Relaxed point defects in AlSi23NC23 (Pm)

Each is one defect in a periodic cell, named by the atoms that it adds and removes. Nearby atoms may have rearranged, and its site needn't be the most stable one. Unless it was free, the lattice is the bulk crystal's, which may come from another functional.

One Si vacancy (Al2C46N2Si45, charge -4), relaxed in r2SCAN:
95
Lattice="10.6646 0 -0.0004 5.3323 -9.2385 -0.0002 -5.3319 0 -10.08" pbc="T T T"
Si 5.341 -6.163 -10.042
Si 2.67 -4.618 -10.033
Si 5.341 -3.075 -10.044
C 5.417 -6.343 -8.257
C 2.521 -4.618 -8.251
C 5.416 -2.893 -8.257
C 2.663 -7.712 -8.199
C 8.019 -7.737 -8.2
C -0.02 -6.188 -8.192
C 7.99 -4.619 -8.201
C -0.022 -3.048 -8.193
C -2.646 -1.5 -8.2
C 2.662 -1.525 -8.2
N 10.671 -9.192 -8.096
N 0.007 -0.041 -8.094
Si 1.776 -9.23 -7.561
Si 9.77 -7.697 -7.558
Si 4.459 -7.64 -7.567
Si 7.06 -6.168 -7.589
Si 1.81 -6.104 -7.59
Si -0.899 -4.618 -7.583
Si 1.809 -3.132 -7.59
Si 7.059 -3.07 -7.589
Si 4.458 -1.598 -7.567
Si -0.895 -1.541 -7.558
Si 1.778 -0.009 -7.56
C 7.101 -9.238 -5.674
C 4.444 -7.708 -5.68
C 9.774 -7.702 -5.67
C 1.775 -6.158 -5.68
C 7.109 -6.161 -5.68
C 9.773 -4.618 -5.682
C 1.776 -3.081 -5.68
C 7.11 -3.078 -5.681
C -0.89 -1.536 -5.67
C 4.443 -1.531 -5.681
C 7.101 -0.001 -5.675
C 4.442 -4.62 -5.526
Si 2.672 -7.684 -5.062
Si 10.676 -6.151 -5.054
Si 5.303 -6.107 -5.079
Si 2.724 -4.62 -5.075
Si 7.987 -4.619 -5.061
Si 0.012 -3.086 -5.054
Si 5.303 -3.132 -5.079
Si 2.671 -1.554 -5.063
Si 5.325 -9.228 -5.035
Si 7.988 -7.686 -5.049
Si 7.988 -1.552 -5.05
Si 5.325 -0.01 -5.035
C 10.668 -9.237 -3.152
C 8 -7.697 -3.168
C 13.338 -7.698 -3.182
C 5.342 -6.18 -3.159
C 10.66 -6.154 -3.17
C 7.996 -4.618 -3.167
C 5.34 -3.056 -3.161
C 10.66 -3.083 -3.171
C 2.673 -1.538 -3.182
C 7.999 -1.539 -3.168
C 0.003 0 -3.151
C 2.64 -4.618 -3.144
Si 8.88 -9.237 -2.514
Si 6.225 -7.686 -2.5
Si 11.566 -7.687 -2.522
Si 3.562 -6.151 -2.533
Si 8.889 -6.155 -2.513
Si 6.205 -4.617 -2.534
Si 11.55 -4.618 -2.5
Si 3.562 -3.085 -2.533
Si 8.889 -3.081 -2.514
Si 0.901 -1.55 -2.522
Si 6.224 -1.549 -2.5
Si 8.881 0 -2.514
C 11.592 -7.627 -0.68
C 6.216 -4.618 -0.657
C 0.928 -1.611 -0.682
C 8.815 -9.232 -0.649
C 6.25 -7.632 -0.632
C 3.564 -6.155 -0.632
C 8.9 -6.152 -0.631
C 11.543 -4.619 -0.616
C 3.565 -3.082 -0.632
C 8.901 -3.084 -0.632
C 6.249 -1.605 -0.634
C 8.816 -0.005 -0.649
Al 10.671 -9.222 -0.014
Si 7.994 -7.685 -0.022
Si 13.318 -7.701 -0.033
Si 5.344 -6.148 -0.017
Si 13.318 -4.619 -0.012
Si 5.343 -3.09 -0.018
Si 7.993 -1.552 -0.023
Si 2.652 -1.538 -0.033
Al 0.007 -0.016 -0.014

One Si vacancy (Al2C46N2Si45, charge -3, atomic moments summing to 0.5 μB), loosely relaxed in r2SCAN:
95
Lattice="10.6646 0 -0.0004 5.3323 -9.2385 -0.0002 -5.3319 0 -10.08" pbc="T T T"
Si 5.343 -6.162 -10.032
Si 2.675 -4.619 -10.017
Si 5.342 -3.076 -10.033
C 2.66 -7.709 -8.201
C 8.023 -7.744 -8.205
C 5.423 -6.339 -8.237
C -0.022 -6.191 -8.195
C 2.535 -4.619 -8.214
C 7.993 -4.62 -8.206
C -0.025 -3.045 -8.196
C 5.423 -2.898 -8.236
C -2.645 -1.495 -8.205
C 2.658 -1.529 -8.202
N 10.672 -9.193 -8.1
N 0.008 -0.043 -8.099
Si 1.776 -9.228 -7.565
Si 9.769 -7.701 -7.565
Si 4.459 -7.648 -7.576
Si 7.075 -6.175 -7.597
Si 1.799 -6.109 -7.592
Si -0.897 -4.619 -7.587
Si 1.798 -3.129 -7.592
Si 7.075 -3.066 -7.595
Si 4.457 -1.59 -7.574
Si -0.897 -1.538 -7.565
Si 1.777 -0.011 -7.565
C 4.44 -7.718 -5.684
C 9.773 -7.702 -5.677
C 1.762 -6.166 -5.683
C 7.119 -6.164 -5.684
C 9.773 -4.619 -5.684
C 1.762 -3.073 -5.684
C 7.118 -3.075 -5.684
C -0.892 -1.536 -5.677
C 4.44 -1.521 -5.683
C 1.767 -0.001 -5.677
C 7.099 0 -5.678
C 4.433 -4.619 -5.463
Si 2.665 -7.69 -5.059
Si 7.994 -7.694 -5.05
Si 5.339 -6.171 -5.083
Si 10.664 -6.155 -5.051
Si 2.646 -4.619 -5.078
Si 7.994 -4.619 -5.058
Si -0.001 -3.082 -5.051
Si 5.338 -3.067 -5.082
Si 2.664 -1.548 -5.059
Si 7.994 -1.544 -5.05
Si 10.659 -9.237 -5.034
Si -0.005 -0.001 -5.034
C 10.667 -9.235 -3.153
C 8.001 -7.695 -3.17
C 13.337 -7.699 -3.182
C 5.335 -6.167 -3.172
C 10.658 -6.154 -3.169
C 2.648 -4.618 -3.16
C 7.996 -4.618 -3.165
C 5.335 -3.069 -3.173
C 10.658 -3.082 -3.169
C 2.673 -1.538 -3.182
C 8.001 -1.542 -3.17
C 0.002 -0.002 -3.152
Si 8.88 -9.235 -2.514
Si 6.228 -7.69 -2.507
Si 11.565 -7.684 -2.515
Si 3.558 -6.155 -2.534
Si 8.889 -6.153 -2.505
Si 6.214 -4.617 -2.529
Si 11.543 -4.618 -2.498
Si 3.558 -3.081 -2.534
Si 8.889 -3.082 -2.506
Si 0.9 -1.551 -2.515
Si 6.228 -1.545 -2.507
Si 8.88 0 -2.514
C 8.815 -9.23 -0.651
C 11.592 -7.625 -0.673
C 6.22 -4.617 -0.651
C 0.928 -1.611 -0.672
C 8.816 -0.007 -0.651
C 6.247 -7.626 -0.642
C 3.568 -6.154 -0.639
C 8.901 -6.148 -0.621
C 11.549 -4.618 -0.613
C 3.568 -3.082 -0.639
C 8.901 -3.089 -0.621
C 6.248 -1.61 -0.644
Al 10.671 -9.225 -0.02
Si 7.992 -7.684 -0.026
Si 13.321 -7.702 -0.036
Si 5.344 -6.147 -0.018
Si 2.659 -4.62 -0.015
Si 5.343 -3.089 -0.018
Si 7.993 -1.554 -0.027
Si 2.656 -1.535 -0.036
Al 0.007 -0.012 -0.02

One interstitial N atom (Al2C46N3Si46, charge -1), loosely relaxed in r2SCAN:
97
Lattice="10.6646 0 -0.0004 5.3323 -9.2385 -0.0002 -5.3319 0 -10.08" pbc="T T T"
Al -0.03 -0.009 -10.053
C -3.144 -1.597 -8.397
C 2.647 -7.654 -8.204
C 8.033 -7.667 -8.189
C 5.335 -6.178 -8.182
C -0.004 -6.139 -8.182
C 2.661 -4.615 -8.194
C 8 -4.612 -8.185
C 5.248 -3.094 -8.208
C 0.052 -3.047 -8.169
C 2.684 -1.501 -8.183
N 10.593 -9.168 -8.089
N 5.535 -9.16 -8.046
N -1.992 -0.929 -7.876
Si 1.816 -9.238 -7.567
Si 7.119 -6.153 -7.555
Si 1.772 -6.133 -7.565
Si 4.415 -4.636 -7.565
Si 1.831 -3.079 -7.551
Si 7.007 -3.128 -7.584
Si 7.221 -9.175 -7.517
Si 4.443 -7.722 -7.543
Si 9.776 -7.656 -7.538
Si -0.889 -4.584 -7.543
Si 4.455 -1.513 -7.548
Si -0.56 -1.474 -7.395
C 12.442 -9.237 -5.676
C 4.459 -7.712 -5.664
C 9.796 -7.683 -5.655
C 7.124 -6.153 -5.661
C 1.791 -6.148 -5.666
C 4.461 -4.617 -5.668
C 9.79 -4.607 -5.658
C 1.817 -3.08 -5.657
C 7.132 -3.069 -5.691
C 4.467 -1.526 -5.666
C 7.16 -9.216 -5.64
C -0.755 -1.54 -5.558
Si 8.051 -1.527 -5.077
Si 5.384 -9.211 -4.98
Si 10.683 -9.229 -5.015
Si 2.672 -7.699 -5.041
Si 8.026 -7.675 -5.012
Si 5.345 -6.156 -5.039
Si 10.684 -6.144 -5.029
Si 2.69 -4.619 -5.029
Si 8.01 -4.607 -5.038
Si 0.052 -3.103 -4.997
Si 5.356 -3.07 -5.042
Si 2.694 -1.534 -5.023
C 13.329 -7.69 -3.161
C 5.334 -6.15 -3.156
C 7.994 -4.613 -3.152
C 5.337 -3.07 -3.161
C 2.664 -1.537 -3.153
C 8.011 -1.534 -3.179
C 5.342 -9.207 -3.126
C 10.663 -9.232 -3.131
C 8.007 -7.681 -3.142
C 10.669 -6.151 -3.149
C 2.672 -4.616 -3.145
C 10.668 -3.108 -3.148
Si 8.874 -9.229 -2.488
Si 14.212 -9.228 -2.506
Si 6.231 -7.673 -2.484
Si 11.556 -7.687 -2.491
Si 3.56 -6.156 -2.514
Si 8.895 -6.146 -2.508
Si 6.216 -4.608 -2.512
Si 11.56 -4.621 -2.499
Si 3.562 -3.074 -2.515
Si 8.886 -3.073 -2.524
Si 0.861 -1.548 -2.541
Si 6.233 -1.537 -2.503
C 0.812 -1.614 -0.727
C 14.126 -9.224 -0.643
C 6.237 -7.61 -0.624
C 11.564 -7.629 -0.623
C 3.557 -6.144 -0.622
C 8.893 -6.142 -0.62
C 6.203 -4.603 -0.614
C 11.551 -4.616 -0.608
C 3.55 -3.069 -0.622
C 8.868 -3.082 -0.632
C 6.242 -1.597 -0.632
C 3.441 -0.008 -0.623
Si 2.523 -1.553 -0.113
Al 15.98 -9.228 -0.009
Si 7.973 -7.685 -0.015
Si 13.312 -7.686 -0.024
Si 10.668 -6.153 -0.006
Si 5.33 -6.141 -0.007
Si 2.664 -4.608 -0.004
Si 7.984 -4.614 -0.013
Si 5.328 -3.054 -0.004
Si 10.636 -3.085 -0.035
Si 7.982 -1.527 -0.024

One interstitial N atom (Al2C46N3Si46, charge -3), loosely relaxed in r2SCAN:
97
Lattice="10.6646 0 -0.0004 5.3323 -9.2385 -0.0002 -5.3319 0 -10.08" pbc="T T T"
Si 2.82 -7.708 -10.042
Si 5.266 -6.307 -10.028
N 4.451 -7.725 -9.344
C 7.977 -7.72 -8.208
C -0.033 -6.16 -8.205
C 2.666 -4.622 -8.204
C 8.017 -4.599 -8.207
C 0.002 -3.08 -8.201
C 5.333 -3.023 -8.203
C -2.664 -1.509 -8.203
C 2.682 -1.533 -8.201
C 2.463 -7.706 -8.079
C 5.413 -6 -8.069
N 5.299 -0.01 -8.105
N 0.098 -0.177 -7.963
Si 4.42 -7.66 -7.666
Si 9.757 -7.696 -7.567
Si -0.893 -4.613 -7.585
Si 1.781 -3.089 -7.582
Si 7.112 -3.069 -7.583
Si 4.434 -1.536 -7.565
Si 1.744 -9.236 -7.525
Si 1.735 -6.153 -7.549
Si 7.125 -6.12 -7.547
Si 4.458 -4.576 -7.542
Si -0.871 -1.561 -7.525
Si 1.78 -0.035 -7.53
C 4.46 -7.713 -5.712
C 9.786 -7.706 -5.688
C 7.134 -6.161 -5.661
C 1.773 -6.141 -5.661
C 9.772 -4.618 -5.69
C 1.767 -3.085 -5.687
C 7.101 -3.082 -5.686
C 4.442 -1.538 -5.684
C 1.795 -0.003 -5.655
C 7.097 -0.025 -5.655
C 4.427 -4.603 -5.648
C -0.901 -1.556 -5.642
Si 2.689 -7.701 -5.084
Si 5.336 -6.167 -5.068
Si 10.667 -6.151 -5.052
Si 7.997 -4.613 -5.055
Si 2.661 -1.555 -5.055
Si 5.336 -9.234 -5.038
Si 8.007 -7.696 -5.038
Si 2.658 -4.616 -5.028
Si -0.004 -3.091 -5.036
Si 5.329 -3.078 -5.039
Si 7.989 -1.553 -5.027
Si 5.332 -0.005 -5.027
C 10.659 -9.237 -3.168
C 8.006 -7.694 -3.186
C 13.361 -7.704 -3.221
C 5.341 -6.157 -3.176
C 10.657 -6.156 -3.195
C 7.989 -4.598 -3.194
C 5.33 -3.071 -3.161
C 10.66 -3.096 -3.161
C 2.658 -1.573 -3.208
C 7.993 -1.542 -3.156
C 2.658 -4.626 -3.149
C 0.014 -0.002 -3.147
Si 11.587 -7.679 -2.56
Si 14.221 -9.235 -2.521
Si 6.248 -7.686 -2.488
Si 3.567 -6.169 -2.533
Si 8.881 -6.139 -2.549
Si 6.222 -4.614 -2.529
Si 11.543 -4.64 -2.491
Si 3.551 -3.085 -2.523
Si 8.884 -3.079 -2.521
Si 0.897 -1.56 -2.512
Si 6.217 -1.532 -2.493
Si 3.522 -0.022 -2.55
C 11.702 -7.598 -0.779
C 3.396 -0.104 -0.772
C 8.849 -6.056 -0.734
C 8.838 -0.004 -0.654
C 6.298 -7.622 -0.631
C 3.598 -6.153 -0.638
C 11.539 -4.656 -0.611
C 6.215 -4.597 -0.632
C 3.559 -3.103 -0.633
C 8.887 -3.068 -0.63
C 0.899 -1.64 -0.647
C 6.233 -1.579 -0.631
Al 5.365 -9.23 -0.051
Si 13.338 -7.696 -0.07
Si 2.644 -1.558 -0.063
Al 10.606 -9.144 -0.037
Si 5.371 -6.161 -0.037
Si 7.998 -4.611 -0.042
Si 13.317 -4.641 -0.03
Si 5.331 -3.065 -0.029
Si 10.665 -3.116 -0.031
Si 7.982 -1.524 -0.041

One interstitial N atom (Al2C46N3Si46, charge -2, atomic moments summing to 0.6 μB), loosely relaxed in r2SCAN:
97
Lattice="10.6646 0 -0.0004 5.3323 -9.2385 -0.0002 -5.3319 0 -10.08" pbc="T T T"
Si 2.758 -7.652 -10.038
N 4.461 -7.747 -9.352
C 7.972 -7.733 -8.213
C -0.039 -6.167 -8.203
C 2.655 -4.627 -8.208
C 7.995 -4.614 -8.208
C -0.003 -3.092 -8.197
C 5.33 -3.045 -8.203
C -2.665 -1.514 -8.191
C 2.678 -1.54 -8.201
C 2.459 -7.709 -8.087
C 5.366 -6.08 -8.133
N 5.295 -0.02 -8.103
N 0.093 -0.186 -7.965
Si 4.387 -7.734 -7.643
Si 9.751 -7.703 -7.565
Si 7.109 -6.152 -7.568
Si -0.906 -4.623 -7.581
Si 4.439 -4.603 -7.563
Si 1.778 -3.091 -7.574
Si 7.107 -3.077 -7.578
Si 4.429 -1.549 -7.56
Si 1.725 -6.152 -7.542
Si -0.874 -1.578 -7.518
Si -3.601 -0.006 -7.523
Si 1.783 -0.045 -7.522
C 4.453 -7.723 -5.712
C 9.782 -7.707 -5.686
C 7.12 -6.164 -5.677
C 1.77 -6.142 -5.659
C 4.432 -4.616 -5.667
C 9.769 -4.619 -5.688
C 1.772 -3.08 -5.676
C 7.101 -3.081 -5.686
C 4.443 -1.541 -5.68
C 7.093 -0.022 -5.656
C -0.901 -1.557 -5.64
C 1.793 -0.004 -5.649
Si 2.683 -7.701 -5.08
Si 5.331 -6.174 -5.069
Si 10.662 -6.151 -5.052
Si 7.992 -4.614 -5.062
Si 8.002 -7.697 -5.04
Si 2.662 -4.617 -5.032
Si -0.003 -3.09 -5.035
Si 5.33 -3.084 -5.044
Si 7.989 -1.552 -5.028
Si 2.667 -1.548 -5.039
Si 0.002 -0.001 -5.031
Si 5.329 -0.007 -5.025
C 10.665 -9.232 -3.161
C 8.008 -7.686 -3.18
C 13.365 -7.697 -3.221
C 5.343 -6.155 -3.18
C 10.658 -6.15 -3.192
C 2.665 -4.617 -3.151
C 7.991 -4.594 -3.197
C 5.331 -3.072 -3.165
C 10.666 -3.085 -3.16
C 2.671 -1.55 -3.175
C 7.996 -1.537 -3.159
C 5.347 -9.237 -3.143
Si 11.596 -7.676 -2.572
Si 8.877 -6.13 -2.555
Si 8.878 -9.229 -2.527
Si 14.222 -9.232 -2.524
Si 6.244 -7.681 -2.492
Si 3.57 -6.161 -2.536
Si 6.223 -4.612 -2.532
Si 11.548 -4.629 -2.505
Si 3.558 -3.076 -2.517
Si 8.888 -3.072 -2.526
Si 0.901 -1.55 -2.505
Si 6.223 -1.535 -2.499
C 11.713 -7.592 -0.789
C 14.17 -9.237 -0.656
C 8.848 -6.051 -0.73
C 3.433 -0.043 -0.704
C 6.283 -7.613 -0.632
C 3.598 -6.141 -0.64
C 6.219 -4.595 -0.635
C 11.542 -4.647 -0.623
C 3.564 -3.088 -0.626
C 8.898 -3.059 -0.634
C 0.917 -1.624 -0.64
C 6.245 -1.589 -0.634
Si 13.35 -7.688 -0.072
Al 5.359 -9.227 -0.045
Al 10.702 -9.154 -0.02
Si 10.615 -6.279 -0.028
Si 5.363 -6.149 -0.034
Si 7.997 -4.594 -0.044
Si 13.318 -4.632 -0.031
Si 5.336 -3.069 -0.025
Si 10.675 -3.105 -0.032
Si 2.656 -1.547 -0.034
Si 7.992 -1.524 -0.041

One interstitial C atom (Al2C47N2Si46, charge +2), loosely relaxed in r2SCAN:
97
Lattice="10.6646 0 -0.0004 5.3323 -9.2385 -0.0002 -5.3319 0 -10.08" pbc="T T T"
Al 5.276 -9.237 -10.078
Si 0.013 -6.219 -10.065
Si 5.343 -3.022 -10.065
Si 2.745 -7.559 -10.011
Si -2.59 -1.68 -10.012
Al 5.156 -0.003 -9.939
C 2.683 -7.69 -8.164
C 7.989 -7.719 -8.189
C 0.011 -6.204 -8.181
C 5.341 -6.165 -8.191
C 2.675 -4.613 -8.193
C 8.007 -4.626 -8.194
C 0.01 -3.072 -8.191
C 5.343 -3.034 -8.18
C -2.65 -1.547 -8.165
C 2.656 -1.518 -8.188
N 5.314 -9.237 -8.095
N 5.302 0 -8.052
Si 7.116 -6.155 -7.551
Si -0.886 -4.625 -7.551
Si 4.446 -4.612 -7.551
Si 1.785 -3.084 -7.55
Si -3.55 0 -7.578
Si 4.451 -7.681 -7.516
Si 9.751 -7.689 -7.501
Si 1.789 -6.141 -7.53
Si 7.121 -3.097 -7.531
Si -0.88 -1.558 -7.517
Si 4.418 -1.552 -7.5
Si 1.773 0 -7.533
C 4.446 -7.702 -5.658
C 1.78 -6.155 -5.656
C 7.111 -6.154 -5.667
C 4.446 -4.615 -5.668
C 9.778 -4.624 -5.669
C 1.78 -3.085 -5.667
C 7.114 -3.084 -5.657
C -0.885 -1.537 -5.658
C 1.768 0 -5.663
C 7.101 -0.001 -5.686
C 9.777 -7.7 -5.649
C 4.445 -1.539 -5.647
Si 2.66 -7.699 -5.037
Si 7.996 -7.689 -5.048
Si 10.671 -6.151 -5.029
Si 5.335 -6.15 -5.045
Si 2.672 -4.62 -5.032
Si 8.005 -4.62 -5.033
Si 0.004 -3.088 -5.045
Si 5.34 -3.088 -5.029
Si 2.664 -1.55 -5.047
Si 7.993 -1.54 -5.037
Si -0.005 0 -5.025
Si 5.338 0.001 -5.02
C 8.007 -7.685 -3.177
C 13.326 -7.7 -3.159
C 5.33 -6.153 -3.166
C 10.67 -6.149 -3.152
C 5.338 -3.089 -3.152
C 10.663 -3.083 -3.167
C 2.674 -1.553 -3.177
C 7.993 -1.539 -3.159
C 2.671 -4.623 -3.147
C 8.004 -4.614 -3.148
C -0.007 0.001 -3.146
C 5.333 0 -3.129
Si 8.867 -9.237 -2.587
Si 6.231 -7.685 -2.59
Si 0.899 -1.551 -2.587
Si 11.552 -7.683 -2.51
Si 3.559 -6.169 -2.529
Si 8.901 -6.146 -2.535
Si 6.229 -4.629 -2.525
Si 11.56 -4.607 -2.526
Si 3.569 -3.091 -2.535
Si 8.892 -3.068 -2.529
Si 6.219 -1.554 -2.508
Si 8.868 0 -2.521
C 6.346 -7.773 -0.71
C 1.015 -1.464 -0.709
C 3.268 0.001 -0.697
C 11.535 -7.621 -0.631
C 3.577 -6.195 -0.625
C 8.931 -6.106 -0.633
C 6.245 -4.686 -0.62
C 11.578 -4.55 -0.623
C 3.599 -3.132 -0.633
C 8.909 -3.043 -0.624
C 6.198 -1.614 -0.632
C 8.764 -0.001 -0.649
C 7.027 -9.234 -0.43
Si 13.283 -7.702 -0.021
Si 10.691 -6.107 -0.009
Si 2.69 -4.645 -0.004
Si 8.022 -4.596 -0.004
Si 5.359 -3.131 -0.01
Si 7.947 -1.538 -0.02

One interstitial C atom (Al2C47N2Si46, charge +4), relaxed in r2SCAN:
97
Lattice="10.6646 0 -0.0004 5.3323 -9.2385 -0.0002 -5.3319 0 -10.08" pbc="T T T"
Si 8.107 -7.508 -10.024
Si 2.773 -1.732 -10.026
Al -0.255 -0.004 -9.95
C 2.659 -7.722 -8.209
C 8.015 -7.701 -8.191
C 0.011 -6.163 -8.211
C 5.352 -6.215 -8.213
C 2.677 -4.628 -8.213
C 8.01 -4.611 -8.211
C 5.343 -3.075 -8.212
C 0.018 -3.028 -8.213
C -2.673 -1.518 -8.21
C 2.682 -1.539 -8.191
N -0.009 -0.001 -8.082
N 5.313 0.001 -8.128
Si 1.786 -6.157 -7.568
Si -0.885 -4.617 -7.568
Si 4.446 -4.622 -7.571
Si 1.792 -3.101 -7.55
Si 7.118 -3.083 -7.568
Si -3.553 -0.001 -7.551
Si 4.42 -7.692 -7.52
Si 9.791 -7.681 -7.539
Si 7.125 -6.139 -7.549
Si -0.912 -1.551 -7.52
Si 4.459 -1.558 -7.539
Si 1.787 -0.001 -7.546
C 4.449 -7.703 -5.667
C 9.778 -7.7 -5.682
C 1.78 -6.155 -5.685
C 7.113 -6.157 -5.68
C 4.449 -4.627 -5.686
C 9.78 -4.615 -5.686
C 1.781 -3.084 -5.681
C 7.113 -3.086 -5.686
C -0.883 -1.538 -5.668
C 4.446 -1.54 -5.682
C 1.774 -0.001 -5.684
C 7.099 -0.001 -5.679
Si 2.666 -7.685 -5.081
Si 7.994 -7.692 -5.054
Si 5.344 -6.151 -5.051
Si 10.671 -6.152 -5.07
Si 2.672 -4.619 -5.058
Si 8.005 -4.622 -5.058
Si 0.011 -3.09 -5.051
Si 5.34 -3.086 -5.072
Si 7.999 -1.555 -5.082
Si 2.662 -1.549 -5.055
Si 5.32 0 -5.066
Si 0.002 -0.001 -5.038
C 7.989 -7.698 -3.181
C 13.338 -7.682 -3.19
C 10.664 -6.16 -3.167
C 5.338 -6.145 -3.174
C 2.671 -4.612 -3.172
C 8.003 -4.627 -3.172
C 5.33 -3.079 -3.168
C 10.669 -3.093 -3.175
C 8.007 -1.557 -3.192
C 2.656 -1.542 -3.181
C 5.315 0 -3.175
C -0.001 0.001 -3.132
Si 11.559 -7.698 -2.663
Si 6.228 -1.539 -2.663
Si 8.867 0.001 -2.662
Si 8.882 -6.171 -2.553
Si 3.574 -6.131 -2.562
Si 3.548 -3.067 -2.552
Si 8.906 -3.107 -2.562
Si 6.22 -7.673 -2.532
Si 6.233 -4.611 -2.549
Si 11.565 -4.626 -2.549
Si 0.885 -1.565 -2.531
Si 3.516 -0.001 -2.55
C 12.352 -9.236 -0.696
C 11.711 -7.87 -0.677
C 6.197 -7.607 -0.655
C 8.901 -6.201 -0.65
C 3.607 -6.083 -0.66
C 8.94 -3.157 -0.661
C 0.861 -1.63 -0.656
C 6.38 -1.369 -0.674
C 3.393 -0.001 -0.683
C 8.508 -0.001 -0.691
C 11.582 -4.691 -0.645
C 6.249 -4.548 -0.647
C 3.569 -3.04 -0.649
Si 7.94 -7.698 -0.036
Si 10.639 -6.166 -0.002
Si 5.362 -6.101 -0.021
Si 8.019 -4.653 -0.017
Si 2.686 -4.589 -0.014
Si 5.305 -3.076 -0.001
Si 10.694 -3.139 -0.023
Si 2.605 -1.542 -0.036
Al 0.019 0.001 -0.014

One interstitial C atom (Al2C47N2Si46, charge -2), loosely relaxed in r2SCAN:
97
Lattice="10.6646 0 -0.0004 5.3323 -9.2385 -0.0002 -5.3319 0 -10.08" pbc="T T T"
Al 0.039 -9.237 -10.077
Si 5.345 -3.076 -10.073
N 5.33 -0.853 -8.3
C 10.87 -8.689 -8.212
C 2.784 -7.652 -8.203
C 7.966 -7.692 -8.182
C 5.365 -6.218 -8.198
C -0.003 -6.041 -8.187
C 2.652 -4.629 -8.19
C 7.993 -4.593 -8.193
C 5.297 -3.273 -8.185
C -0.024 -3.035 -8.2
C 2.57 -1.575 -8.177
C -2.646 -1.486 -8.209
N 5.352 -9.236 -8.097
Si 1.813 -9.141 -7.593
Si 4.49 -7.699 -7.552
Si 1.774 -6.166 -7.571
Si 7.107 -6.138 -7.564
Si 4.429 -4.728 -7.566
Si -0.903 -4.556 -7.569
Si 1.725 -3.109 -7.56
Si 7.066 -3.043 -7.578
Si -0.894 -1.523 -7.559
Si 9.748 -7.539 -7.536
Si 4.307 -1.826 -7.505
Si 1.794 -0.006 -7.533
C 7.099 -9.236 -5.657
C 4.451 -7.709 -5.67
C 1.764 -6.166 -5.671
C 7.095 -6.144 -5.667
C 4.423 -4.644 -5.668
C 9.759 -4.602 -5.672
C 1.755 -3.095 -5.663
C 7.092 -3.067 -5.674
C -0.89 -1.528 -5.673
C 7.103 0.001 -5.686
C 9.738 -7.664 -5.648
C 4.398 -1.582 -5.649
Si 10.644 -9.238 -5.089
Si 5.329 -9.237 -5.011
Si 2.657 -7.705 -5.046
Si 7.988 -7.68 -5.031
Si 5.324 -6.159 -5.034
Si 10.651 -6.148 -5.038
Si 2.653 -4.633 -5.036
Si 7.986 -4.604 -5.044
Si -0.015 -3.079 -5.036
Si 5.318 -3.096 -5.035
Si 2.645 -1.554 -5.025
Si 7.984 -1.529 -5.048
C 10.66 -9.237 -3.176
C 8.001 -7.687 -3.17
C 13.335 -7.694 -3.167
C 5.326 -6.149 -3.166
C 10.667 -6.146 -3.161
C 2.663 -4.618 -3.152
C 7.995 -4.611 -3.156
C 5.33 -3.086 -3.158
C 10.657 -3.079 -3.163
C 2.664 -1.542 -3.166
C 8.001 -1.537 -3.167
C 5.337 -9.233 -3.137
Si 8.877 -9.231 -2.521
Si 14.213 -9.235 -2.495
Si 6.238 -7.669 -2.512
Si 11.558 -7.69 -2.519
Si 3.559 -6.158 -2.515
Si 8.892 -6.151 -2.522
Si 6.221 -4.617 -2.512
Si 11.553 -4.612 -2.512
Si 3.556 -3.074 -2.519
Si 8.888 -3.069 -2.513
Si 0.9 -1.552 -2.504
Si 6.224 -1.541 -2.517
C 8.818 -9.227 -0.655
C 6.284 -7.584 -0.694
C 11.594 -7.625 -0.651
C 0.943 -1.629 -0.678
C 6.254 -1.603 -0.65
C 14.152 -9.235 -0.636
C 3.575 -6.15 -0.619
C 8.919 -6.135 -0.634
C 6.232 -4.606 -0.624
C 11.566 -4.615 -0.626
C 3.576 -3.079 -0.63
C 8.902 -3.075 -0.619
Al 10.667 -9.232 -0.035
Si 8.001 -7.676 -0.033
Si 13.338 -7.7 -0.018
Si 5.357 -6.155 -0.009
Si 10.69 -6.154 -0.023
Si 2.674 -4.61 -0.011
Si 8.008 -4.613 -0.009
Si 5.345 -3.074 -0.025
Si 2.656 -1.529 -0.036
Si 7.996 -1.535 -0.014
